Relaxed structures: Fm-3m Pb(111) on R-3m Bi4Se3(0001)

13 cells of Pb(111) on 9 of Bi4Se3(0001), with [13-4] along [1-210]; the film is strained by +1.4% and +1.4% in the plane and −1.5% along its normal. The learned potential PET-MAD placed the film on the substrate, for up to three pairs of terminations. DFT then relaxed up to 6 Å on each side of the interface, with the rest of the substrate held and the rest of the film rigid, and the same atoms of each slab alone.

The interface (Bi36Pb65Se27), relaxed in r2SCAN+rVV10:
128
Lattice="12.8244 0 0 -6.4122 11.1063 0 0 0 38.4" pbc="T T F"
Se 0.002 0.004 6.546
Se 4.276 0.004 6.546
Se 8.551 0.004 6.546
Se -2.136 3.707 6.546
Se 2.139 3.707 6.546
Se 6.414 3.707 6.546
Se -4.273 7.409 6.546
Se 0.002 7.409 6.546
Se 4.276 7.409 6.546
Bi 0.003 2.473 8.008
Bi 4.278 2.473 8.008
Bi 8.553 2.473 8.008
Bi -2.134 6.175 8.008
Bi 2.14 6.175 8.008
Bi 6.415 6.175 8.008
Bi -4.272 9.877 8.008
Bi 0.003 9.877 8.008
Bi 4.278 9.877 8.008
Se 2.14 1.237 9.905
Se 6.415 1.237 9.905
Se 10.689 1.237 9.905
Se 0.002 4.939 9.905
Se 4.277 4.939 9.905
Se 8.552 4.939 9.905
Se -2.135 8.642 9.905
Se 2.14 8.642 9.905
Se 6.415 8.642 9.905
Bi 0 0 11.726
Bi 4.275 0 11.726
Bi 8.55 0 11.726
Bi -2.137 3.702 11.726
Bi 2.137 3.702 11.726
Bi 6.412 3.702 11.726
Bi -4.275 7.404 11.726
Bi 0 7.404 11.726
Bi 4.275 7.404 11.726
Se -0.001 2.464 13.248
Se 4.275 2.47 13.248
Se 8.55 2.467 13.248
Se -2.141 6.175 13.248
Se 2.143 6.175 13.247
Se 6.41 6.176 13.249
Se -4.28 9.875 13.248
Se 0.004 9.876 13.249
Se 4.276 9.873 13.247
Bi 0.02 4.919 15.733
Bi 2.147 1.189 15.824
Bi 10.691 1.208 15.807
Bi 6.428 1.252 15.84
Bi 4.271 4.935 15.813
Bi 8.516 4.953 15.772
Bi 6.397 8.641 15.826
Bi -2.116 8.671 15.78
Bi 2.181 8.659 15.814
Bi -2.137 3.721 17.453
Bi 2.124 3.686 17.516
Bi -4.243 7.42 17.504
Bi 0.02 7.38 17.464
Bi 8.558 0 17.583
Bi 6.42 3.726 17.573
Bi 4.284 7.384 17.58
Bi -2.111 11.105 17.583
Bi 6.41 11.103 17.576
Pb 5.305 5.57 20.647
Pb 10.268 0.459 20.681
Pb 0.886 1.369 20.697
Pb 4.304 2.183 20.661
Pb 7.809 2.981 20.694
Pb -1.573 3.89 20.724
Pb 1.848 4.793 20.704
Pb 8.738 6.389 20.714
Pb -0.677 7.299 20.723
Pb 2.778 8.173 20.674
Pb 6.259 8.977 20.66
Pb -3.16 9.831 20.698
Pb 0.31 10.703 20.679
Pb 2.822 0.744 23.386
Pb 6.276 1.574 23.384
Pb 9.752 2.432 23.419
Pb 0.366 3.327 23.437
Pb 3.812 4.161 23.389
Pb 7.248 4.973 23.409
Pb 1.305 6.751 23.43
Pb 4.763 7.566 23.351
Pb -4.619 8.404 23.399
Pb -1.172 9.29 23.419
Pb 2.319 10.148 23.367
Pb 5.797 10.988 23.362
Pb -2.138 5.863 23.467
Pb 4.769 0.256 26.209
Pb 8.222 1.11 26.209
Pb 11.675 1.965 26.209
Pb 2.303 2.819 26.209
Pb 5.756 3.673 26.209
Pb 9.209 4.527 26.209
Pb -0.163 5.382 26.209
Pb 3.29 6.236 26.209
Pb 6.742 7.091 26.209
Pb -2.63 7.945 26.209
Pb 0.823 8.799 26.209
Pb 4.276 9.653 26.209
Pb -5.096 10.508 26.209
Pb 10.195 0.542 29.095
Pb 0.823 1.396 29.095
Pb 4.276 2.251 29.095
Pb 7.729 3.105 29.095
Pb -1.643 3.959 29.095
Pb 1.81 4.814 29.095
Pb 5.262 5.668 29.095
Pb 8.715 6.522 29.095
Pb -0.657 7.377 29.095
Pb 2.796 8.231 29.095
Pb 6.249 9.085 29.095
Pb -3.123 9.94 29.095
Pb 0.33 10.794 29.095
Pb 2.803 0.833 31.806
Pb 6.255 1.688 31.806
Pb 9.708 2.542 31.806
Pb 0.336 3.396 31.806
Pb 3.789 4.25 31.806
Pb 7.242 5.105 31.806
Pb -2.13 5.959 31.806
Pb 1.323 6.814 31.806
Pb 4.776 7.668 31.806
Pb -4.596 8.522 31.806
Pb -1.143 9.377 31.806
Pb 2.309 10.231 31.806
Pb 5.762 11.085 31.806

The strained slab of Fm-3m Pb(111) alone (Pb65), relaxed in r2SCAN+rVV10:
65
Lattice="12.8244 0 0 -6.4122 11.1063 0 0 0 25.6" pbc="T T F"
Pb 10.202 0.427 7.34
Pb 0.832 1.286 7.341
Pb 4.284 2.139 7.341
Pb 7.737 2.994 7.341
Pb -1.636 3.848 7.341
Pb 1.817 4.702 7.341
Pb 5.27 5.555 7.341
Pb 8.725 6.411 7.341
Pb -0.649 7.263 7.34
Pb 2.807 8.123 7.34
Pb 6.255 8.974 7.341
Pb -3.114 9.827 7.34
Pb 0.336 10.683 7.341
Pb 2.809 0.694 9.968
Pb 6.261 1.55 9.968
Pb 9.714 2.401 9.966
Pb 0.341 3.258 9.968
Pb 3.794 4.112 9.967
Pb 7.248 4.966 9.967
Pb -2.124 5.821 9.968
Pb 1.33 6.677 9.966
Pb 4.782 7.529 9.968
Pb -4.591 8.383 9.967
Pb -1.138 9.237 9.967
Pb 2.314 10.092 9.968
Pb 5.768 10.949 9.967
Pb 4.792 0.174 12.79
Pb 8.245 1.028 12.79
Pb 11.698 1.883 12.79
Pb 2.326 2.737 12.79
Pb 5.779 3.591 12.79
Pb 9.231 4.445 12.79
Pb -0.14 5.3 12.79
Pb 3.312 6.154 12.79
Pb 6.765 7.008 12.79
Pb -2.607 7.863 12.79
Pb 0.846 8.717 12.79
Pb 4.299 9.571 12.79
Pb -5.073 10.426 12.79
Pb 10.218 0.46 15.676
Pb 0.846 1.314 15.676
Pb 4.299 2.168 15.676
Pb 7.751 3.023 15.676
Pb -1.62 3.877 15.676
Pb 1.832 4.731 15.676
Pb 5.285 5.586 15.676
Pb 8.738 6.44 15.676
Pb -0.634 7.294 15.676
Pb 2.819 8.149 15.676
Pb 6.272 9.003 15.676
Pb -3.1 9.857 15.676
Pb 0.353 10.712 15.676
Pb 2.826 0.751 18.387
Pb 6.278 1.605 18.387
Pb 9.731 2.46 18.387
Pb 0.359 3.314 18.387
Pb 3.812 4.168 18.387
Pb 7.265 5.023 18.387
Pb -2.107 5.877 18.387
Pb 1.346 6.731 18.387
Pb 4.798 7.586 18.387
Pb -4.573 8.44 18.387
Pb -1.12 9.294 18.387
Pb 2.332 10.149 18.387
Pb 5.785 11.003 18.387

The interface (Bi36Pb65Se27), relaxed in r2SCAN+rVV10:
128
Lattice="12.8244 0 0 -6.4122 11.1063 0 0 0 38.4" pbc="T T F"
Bi 2.138 1.234 6.581
Bi 6.413 1.234 6.581
Bi 10.688 1.234 6.581
Bi 0.001 4.936 6.581
Bi 4.275 4.936 6.581
Bi 8.55 4.936 6.581
Bi -2.137 8.638 6.581
Bi 2.138 8.638 6.581
Bi 6.413 8.638 6.581
Bi 0.002 0 8.329
Bi 4.277 0 8.329
Bi 8.551 0 8.329
Bi -2.136 3.702 8.329
Bi 2.139 3.702 8.329
Bi 6.414 3.702 8.329
Bi -4.273 7.404 8.329
Bi 0.002 7.404 8.329
Bi 4.277 7.404 8.329
Se 0.001 2.469 10.925
Se 4.276 2.469 10.925
Se 8.551 2.469 10.925
Se -2.136 6.171 10.925
Se 2.139 6.171 10.925
Se 6.414 6.171 10.925
Se -4.273 9.874 10.925
Se 0.001 9.874 10.925
Se 4.276 9.874 10.925
Bi 2.137 1.234 12.427
Bi 6.412 1.234 12.427
Bi 10.687 1.234 12.427
Bi 0 4.936 12.427
Bi 4.275 4.936 12.427
Bi 8.55 4.936 12.427
Bi -2.137 8.638 12.427
Bi 2.137 8.638 12.427
Bi 6.412 8.638 12.427
Se 0.002 0.001 14.294
Se 8.552 0.006 14.299
Se 2.139 3.696 14.284
Se 6.419 3.699 14.295
Se 10.683 3.7 14.294
Se -4.274 7.408 14.294
Se -0.005 7.41 14.287
Se 4.283 7.411 14.287
Se -2.136 11.105 14.295
Bi 4.264 2.447 16.105
Bi -0.018 2.474 16.105
Bi 8.533 2.476 16.126
Bi -2.174 6.19 16.108
Bi 2.129 6.179 16.083
Bi 6.4 6.178 16.107
Bi -4.285 9.877 16.111
Bi -0.006 9.879 16.11
Bi 4.287 9.894 16.109
Se 2.135 1.23 17.627
Se 6.418 1.229 17.649
Se 10.696 1.237 17.648
Se 0 4.946 17.589
Se 4.276 4.924 17.593
Se 8.55 4.939 17.648
Se -2.132 8.645 17.631
Se 2.157 8.635 17.6
Se 6.423 8.631 17.635
Pb 8.907 0.43 20.634
Pb -0.408 1.285 20.635
Pb 6.479 3.036 20.629
Pb 9.954 3.838 20.625
Pb 7.461 6.442 20.623
Pb 4.959 8.998 20.643
Pb -4.383 9.835 20.63
Pb -0.954 10.69 20.644
Pb 3.051 2.186 20.654
Pb 0.588 4.696 20.681
Pb 4.012 5.613 20.674
Pb -1.915 7.238 20.653
Pb 1.497 8.113 20.68
Pb 1.55 0.735 23.325
Pb 4.999 1.587 23.338
Pb 8.442 2.426 23.322
Pb 9.405 5.827 23.333
Pb 6.928 8.434 23.314
Pb -2.437 9.255 23.325
Pb 4.476 10.991 23.324
Pb -0.927 3.269 23.362
Pb 2.528 4.157 23.404
Pb 5.97 5.015 23.354
Pb 0.021 6.689 23.401
Pb 3.464 7.588 23.391
Pb 1.004 10.124 23.355
Pb 3.496 0.202 26.149
Pb 6.949 1.056 26.149
Pb 10.401 1.911 26.149
Pb 1.03 2.765 26.149
Pb 4.482 3.619 26.149
Pb 7.935 4.474 26.149
Pb -1.436 5.328 26.149
Pb 2.016 6.183 26.149
Pb 5.469 7.037 26.149
Pb -3.903 7.891 26.149
Pb -0.45 8.745 26.149
Pb 3.003 9.6 26.149
Pb 6.455 10.454 26.149
Pb 8.921 0.488 29.036
Pb -0.45 1.343 29.036
Pb 3.002 2.197 29.036
Pb 6.455 3.051 29.036
Pb 9.908 3.905 29.036
Pb 0.536 4.76 29.036
Pb 3.989 5.614 29.036
Pb 7.442 6.468 29.036
Pb -1.93 7.323 29.036
Pb 1.523 8.177 29.036
Pb 4.975 9.031 29.036
Pb -4.396 9.886 29.036
Pb -0.944 10.74 29.036
Pb 1.529 0.779 31.746
Pb 4.982 1.634 31.746
Pb 8.435 2.488 31.746
Pb -0.937 3.342 31.746
Pb 2.516 4.197 31.746
Pb 5.968 5.051 31.746
Pb -3.403 5.905 31.746
Pb 0.049 6.76 31.746
Pb 3.502 7.614 31.746
Pb 6.955 8.468 31.746
Pb -2.417 9.323 31.746
Pb 1.036 10.177 31.746
Pb 4.489 11.031 31.746
